Relaxed structures from a DFT study of H on N's site at the threading edge (a-type) dislocation in GaN (P63mc)

They can include metastable forms and reference structures, such as a clean host or a free molecule. Learned potentials proposed many of the starting structures, and made any amorphous part.

The defect in the dipole's cell (Ga340HN339, charge +1, net moment 1 μB), relaxed in r2SCAN:
680
Lattice="27.1054 0 -0.0001 1.511 27.6512 -0.0001 0 0 10.3674" pbc="T T T"
Ga 22.859 1.598 -0.001
Ga 26.249 1.758 0.001
Ga 2.557 1.939 0.001
Ga 4.124 4.728 0.005
Ga 7.864 4.743 0.004
Ga 1.944 7.352 -0.001
Ga 21.072 9.778 0
Ga 24.161 9.856 0.002
Ga 27.192 10.044 0.003
Ga 3.006 10.381 -0.001
Ga 22.574 12.581 0.003
Ga 25.59 12.762 0.004
Ga 1.441 13.059 0.002
Ga 4.448 13.273 0.001
Ga 7.514 13.292 -0.001
Ga 24.034 15.463 0.011
Ga 26.984 15.768 0.005
Ga 2.895 15.976 0.004
Ga 9.042 16.015 0
Ga 5.967 16.058 0.002
Ga 19.594 18.073 0.02
Ga 22.468 18.141 0.019
Ga 25.353 18.487 0.006
Ga 1.287 18.688 0.009
Ga 4.383 18.799 0.004
Ga 7.504 18.818 0.001
Ga 23.408 21.134 0.021
Ga 26.598 21.354 0.015
Ga 2.692 21.499 0.005
Ga 5.902 21.563 0.001
Ga 21.076 23.648 0.011
Ga 24.577 23.928 0.013
Ga 27.971 24.118 0.006
Ga 4.207 24.253 0.002
Ga 22.724 26.48 -0.001
Ga 26.149 26.673 0.005
Ga 2.45 26.852 0.003
Ga 5.838 26.999 0
N 17.976 9.817 1.943
N 21.076 9.783 1.944
N 24.169 9.862 1.946
N 14.904 9.952 1.943
N 11.874 10.14 1.943
N 27.211 10.053 1.946
N 3.034 10.376 1.928
N 8.941 10.416 1.925
N 5.987 10.651 1.904
N 19.523 12.566 1.934
N 22.57 12.589 1.937
N 16.5 12.704 1.936
N 25.581 12.777 1.944
N 13.505 12.911 1.94
N 1.434 13.068 1.94
N 10.53 13.133 1.936
N 4.436 13.294 1.932
N 7.525 13.314 1.93
N 21.032 15.303 1.915
N 18.042 15.432 1.924
N 24.022 15.476 1.944
N 15.076 15.679 1.936
N 26.973 15.784 1.947
N 12.082 15.877 1.938
N 2.885 15.992 1.943
N 9.055 16.031 1.938
N 5.968 16.07 1.94
N 19.572 18.123 1.913
N 22.486 18.122 1.936
N 16.678 18.433 1.924
N 25.368 18.502 1.95
N 13.673 18.619 1.936
N 4.385 18.804 1.948
N 7.508 18.823 1.945
N 10.616 18.758 1.941
N 18.567 21.133 1.913
N 15.467 21.3 1.94
N 12.301 21.451 1.946
N 19.522 1.525 1.962
N 16.195 1.581 1.962
N 22.856 1.571 1.965
N 12.821 1.743 1.961
N 26.252 1.73 1.965
N 2.563 1.915 1.968
N 9.423 1.926 1.965
N 5.997 2.091 1.975
N 17.883 4.275 1.957
N 21.164 4.263 1.958
N 24.471 4.335 1.961
N 14.589 4.368 1.958
N 0.731 4.497 1.965
N 11.244 4.532 1.962
N 4.169 4.709 1.976
N 7.819 4.726 1.975
N 19.524 7.01 1.951
N 22.732 7.032 1.953
N 16.322 7.072 1.951
N 25.955 7.146 1.955
N 13.119 7.208 1.953
N 2.097 7.36 1.956
N 9.887 7.408 1.954
N 5.209 7.794 1.95
N 6.781 7.804 1.95
N 1.291 18.699 1.95
N 23.499 21.18 1.968
N 26.608 21.351 1.969
N 2.694 21.491 1.958
N 9.109 21.542 1.95
N 5.903 21.557 1.954
N 21.033 23.62 1.982
N 17.507 23.875 1.955
N 24.575 23.904 1.978
N 14.129 24.064 1.954
N 27.971 24.091 1.966
N 4.206 24.232 1.962
N 10.804 24.216 1.956
N 7.509 24.275 1.959
N 19.352 26.449 1.968
N 22.716 26.451 1.971
N 15.942 26.631 1.96
N 26.147 26.64 1.969
N 2.449 26.821 1.966
N 12.554 26.816 1.96
N 5.835 26.974 1.966
N 9.181 26.973 1.964
Ga 19.916 19.944 2.493
Ga 22.17 19.949 2.482
Ga 17.853 0.665 2.588
Ga 21.193 0.665 2.59
Ga 14.475 0.822 2.588
Ga 24.587 0.825 2.595
Ga 0.889 1.004 2.596
Ga 11.087 1.003 2.59
Ga 4.309 1.174 2.592
Ga 7.682 1.174 2.59
Ga 16.221 3.432 2.589
Ga 19.521 3.375 2.59
Ga 22.828 3.42 2.591
Ga 12.886 3.583 2.589
Ga 26.182 3.565 2.594
Ga 2.48 3.75 2.599
Ga 9.503 3.765 2.595
Ga 5.995 3.964 2.6
Ga 17.909 6.12 2.589
Ga 21.134 6.106 2.591
Ga 14.688 6.212 2.588
Ga 24.371 6.176 2.592
Ga 0.524 6.331 2.592
Ga 11.452 6.371 2.588
Ga 3.811 6.524 2.596
Ga 8.181 6.544 2.595
Ga 19.519 8.848 2.592
Ga 16.402 8.914 2.591
Ga 22.648 8.87 2.594
Ga 25.753 8.982 2.597
Ga 13.324 9.053 2.592
Ga 1.696 9.187 2.6
Ga 10.292 9.242 2.596
Ga 4.607 9.56 2.591
Ga 7.378 9.575 2.59
Ga 17.978 11.648 2.59
Ga 21.056 11.611 2.592
Ga 24.128 11.694 2.595
Ga 14.943 11.795 2.589
Ga 27.149 11.898 2.596
Ga 11.943 11.993 2.589
Ga 3.004 12.203 2.594
Ga 8.971 12.242 2.591
Ga 5.985 12.413 2.593
Ga 19.511 14.38 2.586
Ga 22.572 14.405 2.593
Ga 16.493 14.535 2.585
Ga 25.583 14.609 2.598
Ga 13.516 14.759 2.585
Ga 1.436 14.902 2.596
Ga 10.524 14.967 2.589
Ga 4.444 15.102 2.596
Ga 7.504 15.122 2.593
Ga 21.045 17.089 2.58
Ga 18.041 17.246 2.573
Ga 24.023 17.295 2.604
Ga 15.112 17.523 2.582
Ga 26.942 17.623 2.598
Ga 12.103 17.714 2.586
Ga 2.864 17.816 2.597
Ga 5.951 17.892 2.593
Ga 9.046 17.856 2.59
Ga 16.946 20.25 2.574
Ga 25.113 20.316 2.615
Ga 1.138 20.522 2.6
Ga 13.834 20.451 2.581
Ga 4.316 20.632 2.594
Ga 10.68 20.588 2.585
Ga 7.502 20.652 2.589
Ga 19.161 22.917 2.564
Ga 22.934 22.926 2.61
Ga 15.749 23.12 2.577
Ga 26.336 23.164 2.596
Ga 2.573 23.318 2.593
Ga 12.424 23.282 2.582
Ga 5.868 23.389 2.59
Ga 9.141 23.375 2.587
Ga 21.036 25.533 2.586
Ga 17.599 25.713 2.584
Ga 24.481 25.732 2.597
Ga 14.203 25.897 2.586
Ga 27.893 25.918 2.596
Ga 4.172 26.068 2.593
Ga 7.507 26.116 2.59
Ga 10.835 26.055 2.587
N 16.219 3.449 4.55
N 17.912 6.124 4.543
N 21.128 6.112 4.544
N 14.708 6.213 4.542
N 24.35 6.182 4.544
N 0.453 6.325 4.542
N 11.526 6.361 4.54
N 3.583 6.496 4.528
N 8.412 6.514 4.527
N 19.516 8.843 4.536
N 16.402 8.904 4.535
N 22.643 8.864 4.537
N 13.337 9.037 4.534
N 25.741 8.97 4.537
N 1.665 9.167 4.536
N 10.325 9.218 4.533
N 4.543 9.544 4.505
N 7.445 9.56 4.504
N 17.967 11.632 4.529
N 21.055 11.598 4.531
N 24.138 11.676 4.534
N 14.934 11.778 4.531
N 27.157 11.881 4.537
N 11.937 11.971 4.533
N 3.004 12.192 4.526
N 8.973 12.231 4.523
N 5.986 12.377 4.513
N 19.499 14.354 4.519
N 22.585 14.376 4.525
N 16.487 14.523 4.523
N 25.589 14.599 4.536
N 13.509 14.74 4.53
N 1.444 14.889 4.535
N 10.516 14.953 4.529
N 4.451 15.084 4.529
N 7.497 15.103 4.527
N 21.043 17.016 4.495
N 18.067 17.24 4.499
N 23.988 17.297 4.534
N 15.134 17.512 4.526
N 26.922 17.612 4.543
N 12.109 17.703 4.532
N 2.857 17.806 4.54
N 9.044 17.846 4.534
N 5.947 17.885 4.537
N 21.811 19.879 4.537
N 17.105 20.245 4.526
N 13.887 20.447 4.538
N 4.299 20.635 4.548
N 10.694 20.588 4.541
N 7.501 20.655 4.543
N 19.195 22.942 4.538
N 15.774 23.129 4.546
N 12.433 23.294 4.546
N 9.143 23.388 4.548
N 17.848 0.689 4.556
N 21.196 0.691 4.558
N 14.473 0.848 4.552
N 24.586 0.854 4.558
N 0.889 1.036 4.559
N 11.085 1.03 4.555
N 4.314 1.21 4.563
N 7.676 1.208 4.561
N 19.52 3.391 4.551
N 22.828 3.44 4.552
N 12.89 3.601 4.551
N 26.178 3.587 4.554
N 2.473 3.772 4.563
N 9.511 3.783 4.56
N 5.996 4.031 4.576
N 20.237 19.866 4.562
N 24.943 20.307 4.57
N 28.189 20.522 4.555
N 22.866 22.953 4.58
N 26.308 23.176 4.563
N 2.562 23.335 4.556
N 5.865 23.404 4.551
N 21.033 25.567 4.565
N 17.602 25.737 4.552
N 24.472 25.755 4.565
N 14.205 25.92 4.551
N 27.888 25.945 4.56
N 4.174 26.097 4.558
N 7.507 26.138 4.554
N 10.833 26.08 4.553
Ga 4.86 7.745 5.114
Ga 7.131 7.759 5.112
Ga 19.636 18.071 5.143
Ga 18.791 21.136 5.124
Ga 19.522 1.548 5.181
Ga 16.192 1.607 5.179
Ga 22.859 1.6 5.183
Ga 12.822 1.766 5.18
Ga 26.248 1.755 5.185
Ga 2.556 1.937 5.185
Ga 9.428 1.945 5.181
Ga 5.996 2.119 5.181
Ga 17.884 4.289 5.179
Ga 21.162 4.278 5.18
Ga 14.596 4.381 5.177
Ga 24.463 4.353 5.181
Ga 0.708 4.508 5.18
Ga 11.266 4.539 5.176
Ga 4.123 4.727 5.189
Ga 7.864 4.743 5.187
Ga 19.522 7.013 5.18
Ga 22.718 7.036 5.181
Ga 16.335 7.073 5.178
Ga 25.909 7.147 5.18
Ga 13.166 7.206 5.176
Ga 1.944 7.352 5.183
Ga 10.042 7.397 5.18
Ga 17.973 9.806 5.181
Ga 21.073 9.775 5.183
Ga 14.909 9.94 5.18
Ga 24.163 9.854 5.186
Ga 27.191 10.047 5.187
Ga 11.895 10.127 5.182
Ga 3.006 10.382 5.183
Ga 8.972 10.419 5.18
Ga 5.988 10.593 5.172
Ga 19.517 12.545 5.182
Ga 22.578 12.57 5.187
Ga 16.493 12.689 5.179
Ga 25.586 12.769 5.188
Ga 13.497 12.892 5.179
Ga 1.44 13.061 5.186
Ga 10.525 13.123 5.181
Ga 4.447 13.274 5.185
Ga 7.513 13.293 5.183
Ga 21.037 15.259 5.189
Ga 18.045 15.415 5.176
Ga 24.018 15.473 5.191
Ga 15.07 15.658 5.176
Ga 26.979 15.772 5.191
Ga 12.074 15.86 5.18
Ga 2.892 15.978 5.189
Ga 9.043 16.016 5.183
Ga 5.966 16.059 5.185
Ga 22.415 18.127 5.199
Ga 16.716 18.409 5.175
Ga 25.331 18.481 5.207
Ga 13.687 18.603 5.178
Ga 1.272 18.686 5.195
Ga 10.616 18.747 5.182
Ga 4.377 18.799 5.188
Ga 7.503 18.818 5.185
Ga 23.209 21.126 5.22
Ga 15.547 21.291 5.168
Ga 26.512 21.339 5.192
Ga 2.662 21.494 5.188
Ga 9.112 21.545 5.181
Ga 12.325 21.45 5.176
Ga 5.893 21.562 5.184
Ga 21.043 23.691 5.191
Ga 17.517 23.899 5.179
Ga 24.556 23.914 5.198
Ga 14.134 24.08 5.176
Ga 27.957 24.106 5.19
Ga 4.201 24.248 5.185
Ga 10.804 24.23 5.179
Ga 7.506 24.288 5.182
Ga 19.349 26.485 5.179
Ga 22.722 26.488 5.185
Ga 15.94 26.66 5.18
Ga 26.144 26.667 5.189
Ga 2.446 26.847 5.187
Ga 12.552 26.84 5.18
Ga 5.836 26.996 5.183
Ga 9.175 26.994 5.181
N 19.522 1.525 7.146
N 16.196 1.581 7.146
N 22.856 1.57 7.149
N 12.821 1.742 7.145
N 26.251 1.728 7.149
N 9.423 1.926 7.149
N 17.883 4.275 7.141
N 21.164 4.263 7.142
N 24.471 4.335 7.145
N 14.589 4.367 7.142
N 0.73 4.497 7.149
N 11.244 4.532 7.146
N 19.524 7.01 7.135
N 22.732 7.032 7.137
N 16.322 7.072 7.135
N 25.955 7.146 7.139
N 13.119 7.208 7.137
N 2.096 7.36 7.139
N 9.887 7.408 7.138
N 5.209 7.794 7.134
N 6.781 7.804 7.134
N 17.976 9.817 7.127
N 21.076 9.783 7.128
N 24.169 9.862 7.13
N 14.904 9.952 7.127
N 11.874 10.14 7.127
N 27.21 10.054 7.129
N 3.034 10.377 7.111
N 8.941 10.416 7.109
N 5.987 10.651 7.088
N 19.523 12.566 7.118
N 22.57 12.589 7.123
N 16.5 12.704 7.12
N 25.579 12.779 7.126
N 13.505 12.911 7.123
N 1.433 13.068 7.124
N 10.53 13.133 7.119
N 4.435 13.295 7.115
N 7.525 13.314 7.114
N 21.031 15.302 7.111
N 18.042 15.434 7.109
N 24.018 15.48 7.121
N 15.075 15.679 7.118
N 26.972 15.786 7.131
N 12.082 15.877 7.121
N 2.884 15.992 7.126
N 9.054 16.031 7.122
N 5.968 16.07 7.124
N 19.563 18.107 7.068
N 22.47 18.143 7.111
N 16.678 18.432 7.11
N 25.361 18.501 7.14
N 13.672 18.619 7.119
N 1.286 18.698 7.134
N 4.383 18.804 7.131
N 7.507 18.823 7.128
N 10.615 18.758 7.124
N 18.571 21.141 7.077
N 23.427 21.151 7.144
N 15.473 21.3 7.115
N 26.592 21.35 7.135
N 2.688 21.49 7.138
N 9.109 21.542 7.132
N 12.302 21.451 7.127
N 5.901 21.557 7.136
N 17.509 23.871 7.147
N 14.129 24.063 7.137
N 27.969 24.088 7.149
N 4.205 24.231 7.145
N 10.804 24.215 7.139
N 7.508 24.275 7.142
N 15.942 26.63 7.145
N 2.448 26.82 7.149
N 12.554 26.816 7.143
N 5.834 26.974 7.15
N 9.181 26.972 7.148
N 2.562 1.915 7.152
N 5.997 2.091 7.158
N 4.169 4.709 7.159
N 7.819 4.726 7.158
N 21.022 23.617 7.17
N 24.57 23.894 7.16
N 19.352 26.449 7.151
N 22.714 26.448 7.157
N 26.145 26.637 7.152
Ga 19.97 19.948 7.393
Ga 16.95 20.251 7.745
Ga 17.853 0.664 7.772
Ga 21.192 0.663 7.775
Ga 14.476 0.821 7.772
Ga 24.586 0.823 7.778
Ga 0.889 1.004 7.779
Ga 11.087 1.003 7.774
Ga 4.309 1.173 7.776
Ga 7.682 1.173 7.774
Ga 16.221 3.432 7.772
Ga 19.521 3.375 7.774
Ga 22.828 3.419 7.775
Ga 12.886 3.583 7.773
Ga 26.182 3.565 7.777
Ga 2.479 3.75 7.782
Ga 9.503 3.765 7.779
Ga 5.995 3.964 7.783
Ga 17.909 6.119 7.773
Ga 21.134 6.105 7.774
Ga 14.688 6.212 7.772
Ga 24.371 6.176 7.775
Ga 0.524 6.331 7.775
Ga 11.452 6.371 7.772
Ga 3.811 6.524 7.779
Ga 8.18 6.544 7.778
Ga 19.519 8.848 7.776
Ga 16.402 8.914 7.775
Ga 22.647 8.87 7.778
Ga 25.753 8.982 7.781
Ga 13.324 9.053 7.776
Ga 1.696 9.187 7.783
Ga 10.292 9.242 7.78
Ga 4.607 9.56 7.775
Ga 7.378 9.575 7.773
Ga 17.978 11.648 7.774
Ga 21.055 11.612 7.776
Ga 24.128 11.695 7.78
Ga 14.943 11.795 7.772
Ga 27.148 11.899 7.779
Ga 11.943 11.993 7.773
Ga 3.003 12.203 7.778
Ga 8.971 12.242 7.775
Ga 5.985 12.413 7.776
Ga 19.507 14.379 7.772
Ga 22.574 14.405 7.778
Ga 16.492 14.536 7.767
Ga 25.579 14.612 7.78
Ga 13.516 14.759 7.769
Ga 1.435 14.902 7.78
Ga 10.524 14.967 7.772
Ga 4.443 15.102 7.779
Ga 7.503 15.122 7.777
Ga 21.033 17.097 7.76
Ga 18.043 17.25 7.759
Ga 24.008 17.297 7.79
Ga 15.11 17.523 7.763
Ga 26.938 17.623 7.787
Ga 12.102 17.715 7.769
Ga 2.862 17.816 7.781
Ga 5.95 17.893 7.777
Ga 9.045 17.856 7.773
Ga 25.099 20.323 7.788
Ga 1.13 20.524 7.777
Ga 13.836 20.452 7.758
Ga 4.313 20.632 7.775
Ga 10.68 20.589 7.767
Ga 7.502 20.653 7.772
Ga 19.157 22.898 7.767
Ga 22.932 22.919 7.8
Ga 15.749 23.119 7.758
Ga 26.337 23.161 7.781
Ga 2.572 23.317 7.776
Ga 12.424 23.281 7.765
Ga 5.867 23.389 7.773
Ga 9.141 23.375 7.77
Ga 21.032 25.527 7.774
Ga 17.601 25.71 7.767
Ga 24.479 25.727 7.779
Ga 14.203 25.897 7.769
Ga 27.893 25.917 7.778
Ga 4.171 26.068 7.776
Ga 7.507 26.115 7.773
Ga 10.835 26.055 7.771
Ga 22.189 19.914 7.915
N 17.849 0.68 9.741
N 21.194 0.685 9.743
N 14.475 0.843 9.736
N 24.588 0.858 9.741
N 0.891 1.04 9.742
N 11.086 1.031 9.738
N 4.315 1.212 9.746
N 7.676 1.209 9.745
N 16.22 3.446 9.734
N 19.52 3.389 9.735
N 22.827 3.439 9.736
N 12.891 3.599 9.735
N 26.178 3.589 9.738
N 2.473 3.774 9.746
N 9.511 3.784 9.744
N 17.912 6.124 9.727
N 21.128 6.112 9.728
N 14.709 6.213 9.725
N 24.349 6.182 9.728
N 0.453 6.326 9.726
N 11.527 6.36 9.723
N 3.584 6.496 9.712
N 8.412 6.514 9.71
N 19.516 8.844 9.72
N 16.403 8.905 9.719
N 22.642 8.865 9.721
N 13.337 9.036 9.718
N 25.74 8.971 9.721
N 1.666 9.165 9.719
N 10.325 9.217 9.717
N 4.544 9.544 9.689
N 7.445 9.559 9.688
N 17.969 11.636 9.713
N 21.054 11.602 9.715
N 24.134 11.681 9.718
N 14.933 11.776 9.714
N 27.16 11.876 9.72
N 11.935 11.969 9.716
N 3.005 12.19 9.709
N 8.973 12.23 9.707
N 5.987 12.377 9.696
N 19.5 14.367 9.703
N 22.579 14.394 9.711
N 16.481 14.52 9.706
N 25.599 14.586 9.719
N 13.504 14.736 9.713
N 1.449 14.885 9.719
N 10.514 14.951 9.713
N 4.453 15.082 9.713
N 7.497 15.102 9.711
N 21.023 17.088 9.682
N 18.048 17.242 9.69
N 24.025 17.262 9.715
N 15.113 17.503 9.707
N 26.945 17.605 9.728
N 12.099 17.7 9.715
N 2.868 17.804 9.723
N 9.041 17.844 9.717
N 5.951 17.883 9.72
N 16.981 20.245 9.701
N 25.116 20.326 9.737
N 13.847 20.445 9.717
N 1.14 20.525 9.733
N 4.317 20.635 9.729
N 10.683 20.587 9.723
N 7.503 20.655 9.726
N 19.19 22.845 9.739
N 15.758 23.129 9.729
N 26.334 23.189 9.749
N 2.573 23.34 9.74
N 12.428 23.296 9.73
N 5.868 23.406 9.735
N 9.142 23.39 9.731
N 17.608 25.719 9.736
N 24.481 25.764 9.746
N 14.204 25.922 9.734
N 27.895 25.954 9.742
N 4.177 26.101 9.741
N 7.507 26.14 9.738
N 10.832 26.082 9.736
N 5.997 4.032 9.759
N 22.214 19.87 9.78
N 22.918 22.96 9.765
N 21.032 25.538 9.752
H 19.609 19.733 9.861
Ga 4.86 7.745 10.298
Ga 7.132 7.759 10.297
Ga 19.522 1.545 10.365
Ga 16.194 1.603 10.363
Ga 12.824 1.764 10.364
Ga 9.428 1.946 10.365
Ga 5.996 2.12 10.365
Ga 17.884 4.288 10.363
Ga 21.161 4.278 10.364
Ga 14.597 4.38 10.361
Ga 24.462 4.353 10.364
Ga 0.708 4.509 10.364
Ga 11.266 4.538 10.36
Ga 19.522 7.014 10.363
Ga 22.718 7.037 10.364
Ga 16.335 7.073 10.362
Ga 25.908 7.147 10.364
Ga 13.167 7.205 10.36
Ga 10.042 7.396 10.364
Ga 17.974 9.809 10.365
Ga 14.909 9.939 10.364
Ga 11.894 10.125 10.365
Ga 8.972 10.419 10.364
Ga 5.988 10.593 10.356
Ga 19.519 12.554 10.366
Ga 16.491 12.688 10.363
Ga 13.496 12.889 10.362
Ga 10.524 13.121 10.364
Ga 21.033 15.294 10.361
Ga 18.035 15.412 10.36
Ga 15.063 15.654 10.36
Ga 12.07 15.858 10.363
Ga 16.681 18.406 10.355
Ga 13.672 18.601 10.361
Ga 10.61 18.747 10.365
Ga 18.623 21.081 10.354
Ga 15.482 21.297 10.355
Ga 9.108 21.546 10.365
Ga 12.304 21.452 10.361
Ga 17.507 23.882 10.36
Ga 14.127 24.085 10.361
Ga 10.801 24.233 10.363
Ga 7.507 24.291 10.366
Ga 19.353 26.472 10.364
Ga 15.942 26.654 10.363
Ga 12.551 26.842 10.364
Ga 9.176 26.995 10.365
